Relaxed structures: P4/mmm CoPt(001) on P-4m2 AlGaAs2(001) [zincblende (100)]

9 cells of CoPt(001) on 4 of AlGaAs2(001), with [010] along [010]; the film is strained by −0.3% and −0.3% in the plane and +0.3% along its normal. The learned potential PET-MAD placed the film on the substrate, for up to three pairs of terminations. DFT then relaxed up to 6 Å on each side of the interface, with the rest of the substrate held and the rest of the film rigid, and the same atoms of each slab alone.

The interface (16 Al, 32 As, 36 Co, 16 Ga and 36 Pt atoms), relaxed in r2SCAN+rVV10:
136
Lattice="0 7.9918 0 -7.9918 0 0 0 0 48" pbc="T T F"
Ga 0 0 6.671
As -3.996 1.713 6.723
As -0.003 2.283 6.719
Ga -3.996 3.996 6.671
As 0 5.709 6.723
As -3.999 6.279 6.719
Al -5.995 1.995 8.214
Al -1.999 1.995 8.216
Al -5.995 5.99 8.216
Al -1.999 5.991 8.214
As -5.988 3.992 9.652
As -2.003 3.994 9.652
As -5.999 7.989 9.652
As -1.992 7.988 9.652
Ga -3.996 0 11.065
Ga 0 0 11.065
Ga -3.996 3.996 11.065
Ga 0 3.996 11.065
As -3.996 1.998 12.486
As 0 1.998 12.486
As -3.996 5.994 12.486
As 0 5.994 12.486
Al -5.994 1.998 13.901
Al -1.998 1.998 13.901
Al -5.994 5.994 13.901
Al -1.998 5.994 13.901
As -5.994 0 15.316
As -1.998 0 15.316
As -5.994 3.996 15.316
As -1.998 3.996 15.316
Ga -3.996 0 16.737
Ga 0 0 16.737
Ga -3.996 3.996 16.737
Ga 0 3.996 16.737
As -3.996 1.998 18.158
As 0 1.998 18.158
As -3.996 5.994 18.158
As 0 5.994 18.158
Al -5.994 1.998 19.573
Al -1.998 1.998 19.573
Al -5.994 5.994 19.573
Al -1.998 5.994 19.573
As -5.994 0 20.988
As -1.998 0 20.988
As -5.994 3.996 20.988
As -1.998 3.996 20.988
Ga -3.998 7.969 22.334
Ga -7.987 3.958 22.436
Ga -4.002 3.992 22.359
Ga -7.988 7.952 22.4
As -4.013 1.962 23.695
As -3.98 5.997 23.717
As -7.99 1.923 23.867
As -7.99 5.977 23.851
Al -2.105 1.845 25.194
Al -5.903 1.926 25.227
Al -5.924 6.024 25.174
Al -2.048 6.049 25.216
As -5.607 4.004 26.508
As -2.341 3.951 26.452
Ga -2.697 7.937 26.739
As -5.351 7.921 26.791
As -0.12 7.807 26.933
Ga -0.03 2.891 27.021
Co -3.966 4.079 28.349
Co -6.734 1.25 28.353
Co -4 1.283 28.419
Co -1.372 1.269 28.416
Co -3.967 6.668 28.444
Co -6.727 4.138 28.544
Co -1.376 4.172 28.55
Co -6.701 6.637 28.456
Co -1.395 6.6 28.5
Pt -5.355 2.677 30.157
Pt -2.703 2.677 30.198
Pt -0.031 2.652 30.229
Pt -5.372 0.027 30.282
Pt -2.7 0.012 30.297
Pt -0.035 0.006 30.29
Pt -5.335 5.355 30.29
Pt -2.712 5.343 30.354
Pt -0.034 5.356 30.361
Co -6.687 1.369 32.116
Co -4.036 1.369 32.119
Co -1.37 1.354 32.121
Co -6.671 3.981 32.119
Co -4.058 3.959 32.108
Co -1.36 3.967 32.133
Co -6.672 6.687 32.145
Co -4.041 6.689 32.141
Co -1.369 6.696 32.16
Pt -5.361 0.012 33.979
Pt -2.697 0.012 33.979
Pt -0.033 0.012 33.979
Pt -5.361 2.676 33.979
Pt -2.697 2.676 33.979
Pt -0.033 2.676 33.979
Pt -5.361 5.34 33.979
Pt -2.697 5.34 33.979
Pt -0.033 5.34 33.979
Co -6.693 1.344 35.84
Co -4.029 1.344 35.84
Co -1.365 1.344 35.84
Co -6.693 4.008 35.84
Co -4.029 4.008 35.84
Co -1.365 4.008 35.84
Co -6.693 6.672 35.84
Co -4.029 6.672 35.84
Co -1.365 6.672 35.84
Pt -5.361 0.012 37.702
Pt -2.697 0.012 37.702
Pt -0.033 0.012 37.702
Pt -5.361 2.676 37.702
Pt -2.697 2.676 37.702
Pt -0.033 2.676 37.702
Pt -5.361 5.34 37.702
Pt -2.697 5.34 37.702
Pt -0.033 5.34 37.702
Co -6.693 1.344 39.564
Co -4.029 1.344 39.564
Co -1.365 1.344 39.564
Co -6.693 4.008 39.564
Co -4.029 4.008 39.564
Co -1.365 4.008 39.564
Co -6.693 6.672 39.564
Co -4.029 6.672 39.564
Co -1.365 6.672 39.564
Pt -5.361 0.012 41.425
Pt -2.697 0.012 41.425
Pt -0.033 0.012 41.425
Pt -5.361 2.676 41.425
Pt -2.697 2.676 41.425
Pt -0.033 2.676 41.425
Pt -5.361 5.34 41.425
Pt -2.697 5.34 41.425
Pt -0.033 5.34 41.425

The strained slab of P4/mmm CoPt(001) alone (36 Co and 36 Pt atoms), relaxed in r2SCAN+rVV10:
72
Lattice="0 7.9918 0 -7.9918 0 0 0 0 26.88" pbc="T T F"
Co -6.696 1.311 6.979
Co -4.032 1.311 6.979
Co -1.368 1.311 6.979
Co -6.696 3.975 6.979
Co -4.032 3.975 6.979
Co -1.368 3.975 6.979
Co -6.696 6.639 6.979
Co -4.032 6.639 6.979
Co -1.368 6.639 6.979
Pt -5.364 2.643 8.795
Pt -2.7 2.643 8.795
Pt -0.036 2.643 8.795
Pt -5.364 5.307 8.795
Pt -2.7 5.307 8.795
Pt -0.036 5.307 8.795
Pt -5.364 7.971 8.795
Pt -2.7 7.971 8.795
Pt -0.036 7.971 8.795
Co -6.696 1.311 10.649
Co -4.032 1.311 10.649
Co -1.368 1.311 10.649
Co -6.696 3.975 10.649
Co -4.032 3.975 10.649
Co -1.368 3.975 10.649
Co -6.696 6.639 10.649
Co -4.032 6.639 10.649
Co -1.368 6.639 10.649
Pt -5.364 2.643 12.509
Pt -2.7 2.643 12.509
Pt -0.036 2.643 12.509
Pt -5.364 5.307 12.509
Pt -2.7 5.307 12.509
Pt -0.036 5.307 12.509
Pt -5.364 7.971 12.509
Pt -2.7 7.971 12.509
Pt -0.036 7.971 12.509
Co -6.696 1.311 14.371
Co -4.032 1.311 14.371
Co -1.368 1.311 14.371
Co -6.696 3.975 14.371
Co -4.032 3.975 14.371
Co -1.368 3.975 14.371
Co -6.696 6.639 14.371
Co -4.032 6.639 14.371
Co -1.368 6.639 14.371
Pt -5.364 2.643 16.233
Pt -2.7 2.643 16.233
Pt -0.036 2.643 16.233
Pt -5.364 5.307 16.233
Pt -2.7 5.307 16.233
Pt -0.036 5.307 16.233
Pt -5.364 7.971 16.233
Pt -2.7 7.971 16.233
Pt -0.036 7.971 16.233
Co -6.696 1.311 18.094
Co -4.032 1.311 18.094
Co -1.368 1.311 18.094
Co -6.696 3.975 18.094
Co -4.032 3.975 18.094
Co -1.368 3.975 18.094
Co -6.696 6.639 18.094
Co -4.032 6.639 18.094
Co -1.368 6.639 18.094
Pt -5.364 2.643 19.956
Pt -2.7 2.643 19.956
Pt -0.036 2.643 19.956
Pt -5.364 5.307 19.956
Pt -2.7 5.307 19.956
Pt -0.036 5.307 19.956
Pt -5.364 7.971 19.956
Pt -2.7 7.971 19.956
Pt -0.036 7.971 19.956

The interface (16 Al, 32 As, 36 Co, 16 Ga and 36 Pt atoms), relaxed in r2SCAN+rVV10:
136
Lattice="0 7.9918 0 -7.9918 0 0 0 0 50.4" pbc="T T F"
Ga 0 0 7.594
As -3.996 1.713 7.646
As -0.003 2.283 7.643
Ga -3.996 3.996 7.594
As 0 5.709 7.646
As -3.999 6.279 7.643
Al -5.995 1.995 9.138
Al -1.999 1.995 9.14
Al -5.995 5.99 9.14
Al -1.999 5.991 9.138
As -5.988 3.992 10.575
As -2.003 3.994 10.576
As -5.999 7.989 10.576
As -1.992 7.988 10.575
Ga -3.996 0 11.989
Ga 0 0 11.989
Ga -3.996 3.996 11.989
Ga 0 3.996 11.989
As -3.996 1.998 13.41
As 0 1.998 13.41
As -3.996 5.994 13.41
As 0 5.994 13.41
Al -5.994 1.998 14.825
Al -1.998 1.998 14.825
Al -5.994 5.994 14.825
Al -1.998 5.994 14.825
As -5.994 0 16.24
As -1.998 0 16.24
As -5.994 3.996 16.24
As -1.998 3.996 16.24
Ga -3.996 0 17.661
Ga 0 0 17.661
Ga -3.996 3.996 17.661
Ga 0 3.996 17.661
As -3.996 1.998 19.082
As 0 1.998 19.082
As -3.996 5.994 19.082
As 0 5.994 19.082
Al -5.994 1.998 20.497
Al -1.998 1.998 20.497
Al -5.994 5.994 20.497
Al -1.998 5.994 20.497
As -5.994 0 21.912
As -1.998 0 21.912
As -5.994 3.996 21.912
As -1.998 3.996 21.912
Ga -4.005 4.004 23.343
Ga -0.004 4.034 23.308
Ga -7.982 7.985 23.342
Ga -3.992 7.953 23.309
As -7.967 2.039 24.705
As -4.02 1.957 24.705
As -7.985 5.982 24.786
As -4.004 6.005 24.789
Al -1.998 1.998 26.057
Al -5.994 2 26.162
Al -1.997 5.993 26.245
Al -5.996 5.991 26.284
As -6.768 0.109 27.549
As -2.057 0.086 27.561
As -5.206 3.884 27.552
As -1.931 3.909 27.564
Ga -7.526 4.676 28.229
Ga -4.451 7.297 28.232
Pt -0.474 0.553 29.418
Pt -3.506 3.425 29.426
Pt -3.148 0.757 29.832
Pt -0.832 3.221 29.831
Pt -5.866 0.682 29.91
Pt -6.107 3.297 29.909
Pt -0.682 5.945 30.029
Pt -5.986 5.986 29.958
Pt -3.298 6.026 30.027
Co -7.408 1.962 31.64
Co -4.566 2.018 31.641
Co -1.991 1.99 31.716
Co -2.049 4.544 31.698
Co -7.377 4.565 31.717
Co -4.641 4.582 31.662
Co -7.332 7.389 31.661
Co -4.595 7.405 31.717
Co -1.932 7.427 31.698
Pt -5.974 0.661 33.547
Pt -5.999 3.317 33.547
Pt -5.986 5.985 33.529
Pt -3.322 5.988 33.53
Pt -0.658 5.983 33.53
Pt -3.308 0.669 33.588
Pt -0.642 0.655 33.579
Pt -3.339 3.324 33.579
Pt -0.673 3.309 33.588
Co -7.318 1.99 35.406
Co -4.654 1.99 35.406
Co -1.99 1.99 35.406
Co -7.318 4.653 35.406
Co -4.654 4.653 35.406
Co -1.99 4.653 35.406
Co -7.318 7.317 35.406
Co -4.654 7.317 35.406
Co -1.99 7.317 35.406
Pt -5.986 0.657 37.268
Pt -3.322 0.657 37.268
Pt -0.658 0.657 37.268
Pt -5.986 3.321 37.268
Pt -3.322 3.321 37.268
Pt -0.658 3.321 37.268
Pt -5.986 5.985 37.268
Pt -3.322 5.985 37.268
Pt -0.658 5.985 37.268
Co -7.318 1.99 39.13
Co -4.654 1.99 39.13
Co -1.99 1.99 39.13
Co -7.318 4.653 39.13
Co -4.654 4.653 39.13
Co -1.99 4.653 39.13
Co -7.318 7.317 39.13
Co -4.654 7.317 39.13
Co -1.99 7.317 39.13
Pt -5.986 0.657 40.991
Pt -3.322 0.657 40.991
Pt -0.658 0.657 40.991
Pt -5.986 3.321 40.991
Pt -3.322 3.321 40.991
Pt -0.658 3.321 40.991
Pt -5.986 5.985 40.991
Pt -3.322 5.985 40.991
Pt -0.658 5.985 40.991
Co -7.318 1.99 42.853
Co -4.654 1.99 42.853
Co -1.99 1.99 42.853
Co -7.318 4.653 42.853
Co -4.654 4.653 42.853
Co -1.99 4.653 42.853
Co -7.318 7.317 42.853
Co -4.654 7.317 42.853
Co -1.99 7.317 42.853

The strained slab of P4/mmm CoPt(001) alone (36 Co and 36 Pt atoms), relaxed in r2SCAN+rVV10:
72
Lattice="0 7.9918 0 -7.9918 0 0 0 0 26.88" pbc="T T F"
Pt -5.987 0.657 6.973
Pt -3.323 0.657 6.973
Pt -0.659 0.657 6.973
Pt -5.987 3.321 6.973
Pt -3.323 3.321 6.973
Pt -0.659 3.321 6.973
Pt -5.987 5.985 6.973
Pt -3.323 5.985 6.973
Pt -0.659 5.985 6.973
Co -7.319 1.989 8.761
Co -4.655 1.989 8.761
Co -1.991 1.989 8.761
Co -7.319 4.653 8.761
Co -4.655 4.653 8.761
Co -1.991 4.653 8.761
Co -7.319 7.317 8.761
Co -4.655 7.317 8.761
Co -1.991 7.317 8.761
Pt -5.987 0.657 10.672
Pt -3.323 0.657 10.672
Pt -0.659 0.657 10.672
Pt -5.987 3.321 10.672
Pt -3.323 3.321 10.672
Pt -0.659 3.321 10.672
Pt -5.987 5.985 10.672
Pt -3.323 5.985 10.672
Pt -0.659 5.985 10.672
Co -7.319 1.989 12.509
Co -4.655 1.989 12.509
Co -1.991 1.989 12.509
Co -7.319 4.653 12.509
Co -4.655 4.653 12.509
Co -1.991 4.653 12.509
Co -7.319 7.316 12.509
Co -4.655 7.316 12.509
Co -1.991 7.316 12.509
Pt -5.987 0.657 14.371
Pt -3.323 0.657 14.371
Pt -0.659 0.657 14.371
Pt -5.987 3.321 14.371
Pt -3.323 3.321 14.371
Pt -0.659 3.321 14.371
Pt -5.987 5.985 14.371
Pt -3.323 5.985 14.371
Pt -0.659 5.985 14.371
Co -7.319 1.989 16.233
Co -4.655 1.989 16.233
Co -1.991 1.989 16.233
Co -7.319 4.653 16.233
Co -4.655 4.653 16.233
Co -1.991 4.653 16.233
Co -7.319 7.316 16.233
Co -4.655 7.316 16.233
Co -1.991 7.316 16.233
Pt -5.987 0.657 18.094
Pt -3.323 0.657 18.094
Pt -0.659 0.657 18.094
Pt -5.987 3.321 18.094
Pt -3.323 3.321 18.094
Pt -0.659 3.321 18.094
Pt -5.987 5.985 18.094
Pt -3.323 5.985 18.094
Pt -0.659 5.985 18.094
Co -7.319 1.989 19.956
Co -4.655 1.989 19.956
Co -1.991 1.989 19.956
Co -7.319 4.653 19.956
Co -4.655 4.653 19.956
Co -1.991 4.653 19.956
Co -7.319 7.316 19.956
Co -4.655 7.316 19.956
Co -1.991 7.316 19.956
